Relaxed structures: 6H SiC(0001)B on P-3m1 ZrS2(0001)

4 cells of SiC(0001)B on 3 of ZrS2(0001), with [2-1-10] along [1-100]; the film is strained by +3.6% and +3.6% in the plane and −0.7% along its normal. The learned potential PET-MAD placed the film on the substrate, for up to three pairs of terminations. DFT then relaxed up to 6 Å on each side of the interface, with the rest of the substrate held and the rest of the film rigid, and the same atoms of each slab alone.

The interface (36 C, 24 S, 36 Si and 12 Zr atoms), relaxed in r2SCAN+rVV10:
108
Lattice="0 6.3703 0 -5.5168 -3.1851 0 0 0 57.6" pbc="T T F"
S -1.84 1.054 6.879
S -3.679 4.239 6.879
S -0.001 4.239 6.879
Zr -3.682 -0.012 8.317
Zr -1.843 3.173 8.317
Zr -0.004 6.358 8.317
S -3.678 2.12 9.751
S 0 2.119 9.751
S -1.839 5.305 9.751
S -3.678 -2.123 12.673
S -1.839 1.062 12.673
S 0 4.247 12.673
Zr -3.678 0 14.114
Zr 0 0 14.114
Zr -1.839 3.185 14.114
S -1.839 -1.062 15.554
S -3.678 2.123 15.554
S 0 2.123 15.554
S -3.678 -2.123 18.529
S -1.839 1.062 18.529
S 0 4.247 18.529
Zr -3.678 0 19.97
Zr 0 0 19.97
Zr -1.839 3.185 19.97
S -1.839 -1.062 21.411
S -3.678 2.123 21.411
S 0 2.123 21.411
S -0.274 0.142 24.507
S -3.983 0.238 24.509
S -2.044 3.398 24.506
Zr -2.21 -0.822 25.919
Zr -0.246 2.208 25.922
Zr -3.851 2.397 25.922
S -2.101 1.261 27.399
S -0.265 4.448 27.377
S -3.939 -1.924 27.452
Si -0.288 4.472 29.571
C -1.137 -0.43 30.507
C -4.112 1.29 30.51
C -1.136 3.007 30.51
C -3.968 -1.896 30.726
Si -2.129 1.29 30.863
Si -4.856 -0.356 31.219
Si -4.857 2.935 31.218
Si -2.19 4.475 31.218
C -2.129 1.29 32.909
C -4.888 -0.301 33.094
C -4.89 2.881 33.094
C -2.127 4.474 33.093
Si -3.043 -0.293 33.642
Si -0.301 1.29 33.642
Si -3.044 2.873 33.642
Si -0.291 4.474 33.673
C -3.048 -0.302 35.556
C -0.29 1.29 35.556
C -3.048 2.883 35.556
C -0.29 4.475 35.556
Si -4.888 -0.302 36.156
Si -2.13 1.29 36.156
Si -4.888 2.883 36.156
Si -2.13 4.475 36.156
C -4.89 -0.302 38.047
C -2.131 1.29 38.047
C -4.89 2.883 38.047
C -2.131 4.476 38.047
Si -3.971 -1.895 38.651
Si -1.212 -0.302 38.651
Si -3.971 1.29 38.651
Si -1.212 2.883 38.651
C -3.971 -1.895 40.54
C -1.213 -0.303 40.54
C -3.971 1.29 40.54
C -1.213 2.882 40.54
Si -3.052 -0.303 41.15
Si -0.294 1.29 41.15
Si -3.052 2.882 41.15
Si -0.294 4.475 41.15
C -3.053 -0.303 43.044
C -0.294 1.29 43.044
C -3.053 2.882 43.044
C -0.294 4.475 43.044
Si -3.972 -1.895 43.644
Si -1.213 -0.302 43.644
Si -3.972 1.29 43.644
Si -1.213 2.883 43.644
C -3.97 -1.895 45.535
C -1.212 -0.302 45.535
C -3.97 1.29 45.535
C -1.212 2.883 45.535
Si -4.889 -0.302 46.139
Si -2.131 1.291 46.139
Si -4.889 2.883 46.139
Si -2.131 4.476 46.139
C -4.888 -0.301 48.025
C -2.131 1.293 48.041
C -4.884 2.883 48.04
C -2.132 4.472 48.039
Si -3.049 2.884 48.555
Si -3.085 -0.303 48.668
Si -0.271 1.324 48.67
Si -0.273 4.444 48.672
C -2.97 -0.301 50.514
C -0.328 1.226 50.52
C -3.048 2.884 50.539
C -0.328 4.542 50.521
Si -2.094 1.231 50.713
Si -4.957 2.884 50.713
Si -2.093 4.538 50.715

The strained slab of 6H SiC(0001)B alone (36 C and 36 Si atoms), relaxed in r2SCAN+rVV10:
72
Lattice="0 6.3703 0 -5.5168 -3.1851 0 0 0 34.56" pbc="T T F"
Si -3.058 -0.292 6.763
C -3.915 -1.776 7.625
C -1.344 -0.292 7.626
C -3.915 1.192 7.625
C -1.218 2.893 7.741
Si -4.897 2.893 7.986
Si -5.015 -0.292 8.3
Si -2.079 1.404 8.3
Si -2.079 4.383 8.3
C -4.897 2.893 10.002
C -4.886 -0.292 10.172
C -2.144 1.291 10.172
C -2.144 4.495 10.172
Si -0.295 1.293 10.73
Si -3.066 2.893 10.73
Si -0.295 4.493 10.73
Si -3.058 -0.292 10.757
C -3.057 -0.292 12.639
C -0.299 1.301 12.639
C -3.057 2.893 12.639
C -0.299 4.486 12.639
Si -4.897 -0.292 13.239
Si -2.139 1.301 13.239
Si -4.897 2.893 13.239
Si -2.139 4.486 13.239
C -4.899 -0.292 15.13
C -2.14 1.301 15.13
C -4.899 2.894 15.13
C -2.14 4.486 15.13
Si -3.98 -1.884 15.734
Si -1.221 -0.292 15.734
Si -3.98 1.301 15.734
Si -1.221 2.893 15.734
C -3.98 -1.885 17.623
C -1.222 -0.292 17.623
C -3.98 1.3 17.623
C -1.222 2.893 17.623
Si -3.061 -0.292 18.233
Si -0.303 1.3 18.233
Si -3.061 2.893 18.233
Si -0.303 4.485 18.233
C -3.062 -0.292 20.127
C -0.303 1.3 20.127
C -3.062 2.893 20.127
C -0.303 4.485 20.127
Si -3.981 -1.884 20.727
Si -1.222 -0.292 20.727
Si -3.981 1.301 20.727
Si -1.222 2.893 20.727
C -3.979 -1.885 22.618
C -1.221 -0.292 22.618
C -3.979 1.301 22.618
C -1.221 2.893 22.618
Si -4.898 -0.291 23.222
Si -2.14 1.301 23.222
Si -4.898 2.894 23.222
Si -2.14 4.486 23.222
C -4.897 -0.291 25.108
C -2.14 1.304 25.124
C -4.893 2.893 25.123
C -2.142 4.482 25.122
Si -3.058 2.894 25.638
Si -3.094 -0.292 25.751
Si -0.28 1.334 25.754
Si -0.282 4.455 25.755
C -2.979 -0.291 27.597
C -0.337 1.237 27.603
C -3.057 2.895 27.622
C -0.337 4.552 27.604
Si -2.103 1.242 27.797
Si -4.966 2.894 27.796
Si -2.102 4.548 27.798

The interface (36 C, 24 S, 36 Si and 12 Zr atoms), relaxed in r2SCAN+rVV10:
108
Lattice="0 6.3703 0 -5.5168 -3.1851 0 0 0 57.6" pbc="T T F"
S -1.84 1.054 6.854
S -3.679 4.239 6.854
S -0.001 4.239 6.854
Zr -3.682 -0.012 8.293
Zr -1.843 3.173 8.293
Zr -0.004 6.358 8.293
S -3.678 2.12 9.726
S 0 2.119 9.726
S -1.839 5.305 9.726
S -3.678 -2.123 12.648
S -1.839 1.062 12.648
S 0 4.247 12.648
Zr -3.678 0 14.089
Zr 0 0 14.089
Zr -1.839 3.185 14.089
S -1.839 -1.062 15.53
S -3.678 2.123 15.53
S 0 2.123 15.53
S -3.678 -2.123 18.505
S -1.839 1.062 18.505
S 0 4.247 18.505
Zr -3.678 0 19.945
Zr 0 0 19.945
Zr -1.839 3.185 19.945
S -1.839 -1.062 21.386
S -3.678 2.123 21.386
S 0 2.123 21.386
S -3.784 0.038 24.46
S -1.847 3.199 24.458
S -0.076 6.311 24.46
Zr -2.011 -1.022 25.871
Zr -0.047 2.007 25.872
Zr -3.652 2.195 25.874
S -0.066 4.244 27.329
S -3.742 -2.125 27.403
S -1.903 1.061 27.35
Si -0.082 4.245 29.523
C -3.906 1.06 30.456
C -0.93 2.778 30.454
C -0.931 5.712 30.455
C -3.761 -2.125 30.67
Si -1.923 1.06 30.815
Si -4.649 -0.589 31.172
Si -4.648 2.708 31.172
Si -1.987 4.245 31.172
C -1.923 1.059 32.86
C -4.68 -0.533 33.05
C -4.682 2.654 33.05
C -1.924 4.243 33.05
Si -3.762 -2.126 33.619
Si -1.008 -0.525 33.58
Si -3.753 1.06 33.58
Si -1.008 2.644 33.58
C -3.762 -2.126 35.491
C -1.004 -0.533 35.491
C -3.762 1.059 35.491
C -1.004 2.652 35.491
Si -2.843 -0.533 36.095
Si -0.085 1.059 36.095
Si -2.843 2.652 36.095
Si -0.085 4.244 36.095
C -2.844 -0.534 37.984
C -0.085 1.059 37.984
C -2.844 2.651 37.984
C -0.085 4.244 37.984
Si -4.683 -0.534 38.594
Si -1.925 1.059 38.594
Si -4.683 2.651 38.594
Si -1.925 4.244 38.594
C -4.684 -0.534 40.488
C -1.925 1.059 40.488
C -4.684 2.651 40.488
C -1.925 4.244 40.488
Si -2.844 -0.533 41.088
Si -0.086 1.059 41.088
Si -2.844 2.652 41.088
Si -0.086 4.244 41.088
C -2.843 -0.534 42.979
C -0.084 1.059 42.979
C -2.843 2.652 42.979
C -0.084 4.244 42.979
Si -3.762 -2.125 43.583
Si -1.003 -0.533 43.583
Si -3.762 1.06 43.583
Si -1.003 2.652 43.583
C -3.761 -2.126 45.473
C -1.003 -0.534 45.473
C -3.761 1.059 45.473
C -1.003 2.651 45.473
Si -4.68 -0.533 46.082
Si -1.922 1.06 46.082
Si -4.68 2.652 46.082
Si -1.922 4.245 46.082
C -4.683 -0.533 47.993
C -1.923 1.058 47.957
C -4.682 2.65 47.993
C -1.92 4.244 47.993
Si -3.762 -2.127 48.51
Si -1 -0.538 48.601
Si -3.766 1.058 48.599
Si -1.001 2.654 48.602
C -3.764 -2.131 50.517
C -1.049 -0.462 50.484
C -3.672 1.053 50.479
C -1.05 2.568 50.482
Si -2.813 -0.489 50.738
Si -0.141 1.054 50.737
Si -2.816 2.596 50.737

The strained slab of 6H SiC(0001)B alone (36 C and 36 Si atoms), relaxed in r2SCAN+rVV10:
72
Lattice="0 6.3703 0 -5.5168 -3.1851 0 0 0 34.56" pbc="T T F"
Si -0.09 4.246 6.722
C -3.895 1.06 7.579
C -0.946 2.764 7.579
C -0.946 5.727 7.579
C -3.768 -2.125 7.704
Si -1.929 1.06 7.948
Si -4.627 -0.636 8.264
Si -4.628 2.756 8.264
Si -2.049 4.245 8.264
C -1.929 1.06 9.963
C -4.692 -0.525 10.14
C -4.692 2.645 10.14
C -1.92 4.245 10.14
Si -3.768 -2.125 10.707
Si -1.011 -0.53 10.68
Si -3.765 1.06 10.68
Si -1.011 2.65 10.68
C -3.767 -2.125 12.582
C -1.009 -0.532 12.582
C -3.767 1.06 12.582
C -1.009 2.653 12.582
Si -2.848 -0.532 13.186
Si -0.09 1.06 13.186
Si -2.848 2.653 13.186
Si -0.09 4.245 13.186
C -2.849 -0.533 15.075
C -0.09 1.06 15.075
C -2.849 2.652 15.075
C -0.09 4.245 15.075
Si -4.688 -0.533 15.685
Si -1.93 1.06 15.685
Si -4.688 2.652 15.685
Si -1.93 4.245 15.685
C -4.689 -0.533 17.579
C -1.93 1.06 17.579
C -4.689 2.652 17.579
C -1.93 4.245 17.579
Si -2.849 -0.532 18.18
Si -0.091 1.06 18.18
Si -2.849 2.653 18.18
Si -0.091 4.245 18.18
C -2.848 -0.533 20.07
C -0.089 1.06 20.07
C -2.848 2.653 20.07
C -0.089 4.245 20.07
Si -3.767 -2.124 20.674
Si -1.008 -0.532 20.674
Si -3.767 1.061 20.674
Si -1.008 2.653 20.674
C -3.766 -2.125 22.564
C -1.008 -0.533 22.564
C -3.766 1.06 22.564
C -1.008 2.652 22.564
Si -4.685 -0.532 23.174
Si -1.927 1.061 23.174
Si -4.685 2.653 23.174
Si -1.927 4.246 23.174
C -1.928 1.06 25.048
C -4.687 -0.532 25.084
C -4.687 2.651 25.085
C -1.925 4.245 25.084
Si -3.766 -2.126 25.601
Si -1.005 -0.537 25.692
Si -3.771 1.059 25.691
Si -1.006 2.655 25.693
C -3.769 -2.13 27.608
C -1.054 -0.46 27.575
C -3.677 1.054 27.57
C -1.055 2.569 27.573
Si -2.818 -0.488 27.829
Si -0.146 1.055 27.828
Si -2.821 2.597 27.828

The interface (36 C, 24 S, 36 Si and 12 Zr atoms), relaxed in r2SCAN+rVV10:
108
Lattice="0 6.3703 0 -5.5168 -3.1851 0 0 0 57.6" pbc="T T F"
S -1.84 1.054 7.102
S -3.679 4.239 7.102
S -0.001 4.239 7.102
Zr -3.682 -0.012 8.54
Zr -1.843 3.173 8.54
Zr -0.004 6.358 8.54
S -3.678 2.12 9.974
S 0 2.119 9.974
S -1.839 5.305 9.974
S -3.678 -2.123 12.896
S -1.839 1.062 12.896
S 0 4.247 12.896
Zr -3.678 0 14.337
Zr 0 0 14.337
Zr -1.839 3.185 14.337
S -1.839 -1.062 15.777
S -3.678 2.123 15.777
S 0 2.123 15.777
S -3.678 -2.123 18.752
S -1.839 1.062 18.752
S 0 4.247 18.752
Zr -3.678 0 20.193
Zr 0 0 20.193
Zr -1.839 3.185 20.193
S -1.839 -1.062 21.634
S -3.678 2.123 21.634
S 0 2.123 21.634
S -3.898 -2.191 24.593
S -1.612 0.932 24.625
S -5.499 1.195 24.594
Zr -1.904 3.193 25.635
Zr -3.624 0.043 25.743
Zr -0.017 6.228 26.627
S -3.36 2.007 27.343
S -5.482 -0.788 27.397
S -2.159 5.016 27.394
C -5.418 2.913 29.126
C -5.405 -0.34 29.181
C -2.56 4.571 29.164
Si -3.599 2.972 29.636
Si -0.728 4.52 29.749
Si -3.508 -0.242 29.795
Si -0.782 1.236 29.826
C -3.505 2.913 31.593
C -3.526 -0.296 31.68
C -0.759 1.294 31.704
C -0.74 4.472 31.65
Si -2.601 1.312 32.25
Si -5.342 2.889 32.248
Si -2.587 4.481 32.244
Si -5.356 -0.3 32.275
C -2.599 1.307 34.148
C -5.344 2.888 34.147
C -2.589 4.484 34.145
C -5.352 -0.291 34.161
Si -4.431 -1.884 34.753
Si -1.672 -0.292 34.753
Si -4.431 1.301 34.753
Si -1.672 2.893 34.753
C -4.431 -1.884 36.642
C -1.673 -0.292 36.642
C -4.431 1.301 36.642
C -1.673 2.893 36.642
Si -3.512 -0.292 37.252
Si -0.754 1.3 37.252
Si -3.512 2.893 37.252
Si -0.754 4.486 37.252
C -3.513 -0.292 39.146
C -0.754 1.3 39.146
C -3.513 2.893 39.146
C -0.754 4.486 39.146
Si -4.432 -1.884 39.746
Si -1.673 -0.291 39.746
Si -4.432 1.301 39.746
Si -1.673 2.894 39.746
C -4.43 -1.884 41.637
C -1.672 -0.292 41.637
C -4.43 1.301 41.637
C -1.672 2.893 41.637
Si -5.349 -0.291 42.241
Si -2.591 1.301 42.241
Si -5.349 2.894 42.241
Si -2.591 4.487 42.241
C -5.349 -0.292 44.13
C -2.59 1.301 44.13
C -5.349 2.893 44.13
C -2.59 4.486 44.13
Si -3.509 -0.291 44.74
Si -0.751 1.301 44.74
Si -3.509 2.894 44.74
Si -0.751 4.486 44.74
C -0.761 1.319 46.638
C -3.491 2.893 46.639
C -0.763 4.47 46.638
C -3.512 -0.291 46.685
Si -5.349 2.894 47.093
Si -5.357 -0.291 47.262
Si -2.588 1.308 47.263
Si -2.588 4.481 47.264
C -5.353 2.892 48.876
C -5.37 -0.293 49.243
C -2.585 1.315 49.245
C -2.583 4.471 49.247
Si -4.472 -1.958 49.689
Si -1.589 -0.291 49.691
Si -4.472 1.371 49.687
Si -1.673 2.892 49.919
C -5.349 2.895 50.556

The strained slab of 6H SiC(0001)B alone (36 C and 36 Si atoms), relaxed in r2SCAN+rVV10:
72
Lattice="0 6.3703 0 -5.5168 -3.1851 0 0 0 34.56" pbc="T T F"
C -5.372 -0.253 6.625
C -5.372 2.865 6.626
C -2.555 4.491 6.626
Si -3.664 -0.548 7.124
Si -0.453 1.306 7.125
Si -3.664 3.16 7.124
Si -0.755 4.491 7.138
C -3.502 -0.266 9.012
C -0.777 1.307 9.013
C -3.502 2.881 9.013
C -0.755 4.492 9.064
Si -5.364 -0.264 9.597
Si -2.593 1.307 9.594
Si -5.364 2.878 9.598
Si -2.569 4.493 9.598
C -5.348 -0.291 11.503
C -2.593 1.307 11.497
C -5.348 2.906 11.504
C -2.6 4.492 11.503
Si -4.432 -1.878 12.098
Si -1.674 -0.285 12.098
Si -4.432 1.307 12.098
Si -1.674 2.9 12.098
C -4.433 -1.878 13.987
C -1.674 -0.285 13.987
C -4.433 1.307 13.987
C -1.674 2.9 13.987
Si -3.514 -0.286 14.597
Si -0.755 1.307 14.597
Si -3.514 2.9 14.597
Si -0.755 4.492 14.597
C -3.514 -0.286 16.491
C -0.756 1.307 16.491
C -3.514 2.9 16.491
C -0.756 4.492 16.491
Si -4.433 -1.877 17.091
Si -1.675 -0.285 17.091
Si -4.433 1.308 17.091
Si -1.675 2.9 17.091
C -4.432 -1.878 18.982
C -1.673 -0.285 18.982
C -4.432 1.307 18.982
C -1.673 2.9 18.982
Si -5.351 -0.285 19.586
Si -2.593 1.308 19.586
Si -5.351 2.901 19.586
Si -2.593 4.493 19.586
C -5.35 -0.285 21.476
C -2.592 1.307 21.476
C -5.35 2.9 21.476
C -2.592 4.492 21.476
Si -3.511 -0.285 22.085
Si -0.752 1.308 22.085
Si -3.511 2.9 22.085
Si -0.752 4.493 22.085
C -3.513 -0.284 24.03
C -0.763 1.326 23.983
C -3.493 2.9 23.984
C -0.764 4.476 23.983
Si -5.351 2.9 24.438
Si -5.359 -0.284 24.607
Si -2.589 1.314 24.608
Si -2.59 4.487 24.609
C -5.354 2.898 26.221
C -5.371 -0.287 26.588
C -2.586 1.322 26.59
C -2.585 4.477 26.592
Si -4.474 -1.952 27.034
Si -1.59 -0.285 27.036
Si -4.474 1.377 27.032
Si -1.675 2.899 27.264
C -5.35 2.901 27.901
